Relaxed structures: TlSnI3

In TlSnI3, every Sn atom was replaced by Ge or Pb. Each began in the structure of TlSnI3, and the atoms and the lattice relaxed within its symmetry.

TlSnI3 (R-3), relaxed in PBEsol (our DFT code):
{"group": "R-3", "cell": {"a": 8.098, "c": 23.014}, "sites": [["I", "18f", 0.0093, 0.3784, 0.9191], ["Sn", "6c", 0, 0, 0.3345], ["Tl", "6c", 0, 0, 0.1486]]}

TlSnI3 (R-3), relaxed in r2SCAN (VASP):
{"group": "R-3", "cell": {"a": 8.229, "c": 23.615}, "sites": [["I", "18f", 0.0114, 0.6352, 0.921], ["Sn", "6c", 0, 0, 0.3329], ["Tl", "6c", 0, 0, 0.149]]}

TlSnI3 (R-3), relaxed in HSE06 (our DFT code):
{"group": "R-3", "cell": {"a": 8.432, "c": 23.415}, "sites": [["I", "18f", 0.0261, 0.7203, 0.2549], ["Sn", "6c", 0, 0, 0.3311], ["Tl", "6c", 0, 0, 0.146]]}

TlSnI3 (R-3), relaxed in HISS (our DFT code):
{"group": "R-3", "cell": {"a": 8.502, "c": 22.973}, "sites": [["I", "18f", 0.0216, 0.2982, 0.2544], ["Sn", "6c", 0, 0, 0.3305], ["Tl", "6c", 0, 0, 0.144]]}

TlGeI3 (R-3), relaxed in r2SCAN (VASP):
{"group": "R-3", "cell": {"a": 8.158, "c": 23.167}, "sites": [["Ge", "6c", 0, 0, 0.3119], ["I", "18f", 0.016, 0.4123, 0.9158], ["Tl", "6c", 0, 0, 0.1367]]}

TlGeI3 (R-3), relaxed in HSE06 (our DFT code):
{"group": "R-3", "cell": {"a": 8.281, "c": 23.402}, "sites": [["Ge", "6c", 0, 0, 0.3137], ["I", "18f", 0.0261, 0.4109, 0.918], ["Tl", "6c", 0, 0, 0.1393]]}

TlGeI3 (R-3), relaxed in HISS (our DFT code):
{"group": "R-3", "cell": {"a": 8.207, "c": 23.176}, "sites": [["Ge", "6c", 0, 0, 0.313], ["I", "18f", 0.0233, 0.6095, 0.9167], ["Tl", "6c", 0, 0, 0.1374]]}

TlPbI3 (R-3), relaxed in r2SCAN (VASP):
{"group": "R-3", "cell": {"a": 8.343, "c": 23.475}, "sites": [["I", "18f", 0.01, 0.3756, 0.9192], ["Pb", "6c", 0, 0, 0.3364], ["Tl", "6c", 0, 0, 0.148]]}

TlPbI3 (R-3), relaxed in HSE06 (our DFT code):
{"group": "R-3", "cell": {"a": 8.399, "c": 23.637}, "sites": [["I", "18f", 0.0154, 0.6361, 0.9206], ["Pb", "6c", 0, 0, 0.3369], ["Tl", "6c", 0, 0, 0.1476]]}

TlPbI3 (R-3), relaxed in HISS (our DFT code):
{"group": "R-3", "cell": {"a": 8.35, "c": 23.478}, "sites": [["I", "18f", 0.015, 0.3783, 0.9203], ["Pb", "6c", 0, 0, 0.3372], ["Tl", "6c", 0, 0, 0.1479]]}

TlGeI3 (R-3), held on the lattice of TlSnI3, relaxed in PBEsol (our DFT code):
{"group": "R-3", "cell": {"a": 8.079, "c": 23.133}, "sites": [["Ge", "6c", 0, 0, 0.3252], ["I", "18f", 0.0219, 0.63, 0.9242], ["Tl", "6c", 0, 0, 0.1476]]}

TlGeI3 (R-3), held on the lattice of TlSnI3, relaxed in r2SCAN (VASP):
{"group": "R-3", "cell": {"a": 8.231, "c": 23.61}, "sites": [["Ge", "6c", 0, 0, 0.3098], ["I", "18f", 0.0195, 0.4133, 0.9156], ["Tl", "6c", 0, 0, 0.1383]]}

TlGeI3 (R-3), held on the lattice of TlSnI3, relaxed in HSE06 (our DFT code):
{"group": "R-3", "cell": {"a": 8.425, "c": 23.469}, "sites": [["Ge", "6c", 0, 0, 0.3118], ["I", "18f", 0.0325, 0.6184, 0.9171], ["Tl", "6c", 0, 0, 0.1391]]}

TlGeI3 (R-3), held on the lattice of TlSnI3, relaxed in HISS (our DFT code):
{"group": "R-3", "cell": {"a": 8.502, "c": 22.963}, "sites": [["Ge", "6c", 0, 0, 0.3134], ["I", "18f", 0.0394, 0.4145, 0.9173], ["Tl", "6c", 0, 0, 0.1373]]}
